Relaxed point defects in Hf3Pd5In (P4/nmm)

Each is one defect in a periodic cell, named by the atoms that it adds and removes. Nearby atoms may have rearranged, and its site needn't be the most stable one. Unless it was free, the lattice is the bulk crystal's, which may come from another functional.

One interstitial C atom (CHf30In10Pd50), relaxed in r2SCAN with the lattice free:
91
Lattice="6.7705 -3.3852 0 3.3852 6.7705 0 0 0 27.7524" pbc="T T T"
Hf 4.301 0.836 0.993
Hf 7.628 0.912 0.993
Hf 4.225 4.163 0.993
Hf 7.552 4.239 0.993
Hf 0.849 0.845 1.144
Pd 2.563 -0.88 2.528
Pd 5.904 -0.816 2.528
Pd 9.28 2.515 2.528
Pd 2.573 2.56 2.528
Pd 5.926 2.537 2.586
In 0.849 0.845 4.238
In 4.208 0.842 4.195
In 7.621 0.819 4.195
In 7.645 4.232 4.195
In 4.231 4.256 4.195
Pd 2.563 -0.87 5.818
Pd 5.905 -0.826 5.818
Pd 5.926 2.537 5.78
Pd 9.29 2.516 5.818
Pd 2.563 2.559 5.818
Hf 0.849 0.845 7.391
Hf 4.231 0.848 7.384
Hf 7.616 0.842 7.384
Hf 4.237 4.232 7.384
Hf 7.621 4.227 7.384
Pd 2.545 -0.846 8.705
Pd 5.923 -0.85 8.705
Pd 2.539 2.541 8.705
Pd 5.926 2.537 8.697
Pd 9.314 2.533 8.705
Pd 0.849 0.845 10.264
Pd 4.234 0.847 10.265
Pd 7.616 0.845 10.265
Pd 4.236 4.23 10.265
Pd 7.619 4.227 10.265
Hf 2.542 -0.848 11.683
Hf 5.926 -0.848 11.683
Hf 2.541 2.538 11.683
Hf 5.926 2.537 11.683
Hf 9.312 2.537 11.683
Pd 0.849 0.845 13.09
Pd 4.233 0.844 13.09
Pd 7.62 0.844 13.09
Pd 4.233 4.231 13.09
Pd 7.62 4.231 13.09
Pd 2.541 -0.849 14.653
Pd 5.926 -0.846 14.653
Pd 2.543 2.538 14.653
Pd 5.926 2.537 14.651
Pd 9.31 2.537 14.653
Hf 0.849 0.845 16.054
Hf 4.234 0.845 16.059
Hf 7.619 0.845 16.059
Hf 4.234 4.23 16.059
Hf 7.619 4.23 16.059
Pd 5.931 -0.853 17.479
Pd 2.537 -0.843 17.479
Pd 2.536 2.533 17.479
Pd 5.926 2.537 17.475
Pd 9.317 2.542 17.479
Pd 4.236 0.843 19.035
Pd 7.62 0.847 19.035
Pd 4.232 4.228 19.035
Pd 7.617 4.231 19.035
Pd 0.849 0.845 19.055
Hf 5.926 -0.851 20.358
Hf 2.542 -0.844 20.358
Hf 2.538 2.538 20.358
Hf 5.926 2.537 20.353
Hf 9.315 2.537 20.358
Pd 0.849 0.845 21.934
Pd 4.249 0.851 21.917
Pd 7.613 0.86 21.917
Pd 4.24 4.215 21.917
Pd 7.604 4.224 21.917
In 2.596 -0.916 23.554
In 5.872 -0.78 23.554
In 5.926 2.537 23.562
In 9.244 2.483 23.554
In 2.609 2.592 23.554
Pd 0.849 0.845 24.743
Pd 7.603 0.839 25.241
Pd 4.228 0.86 25.241
Pd 4.249 4.235 25.241
Pd 7.624 4.214 25.241
Hf 5.947 -0.877 26.776
Hf 2.52 -0.819 26.776
C 0.849 0.845 26.802
Hf 2.512 2.517 26.776
Hf 5.926 2.537 26.771
Hf 9.341 2.558 26.776
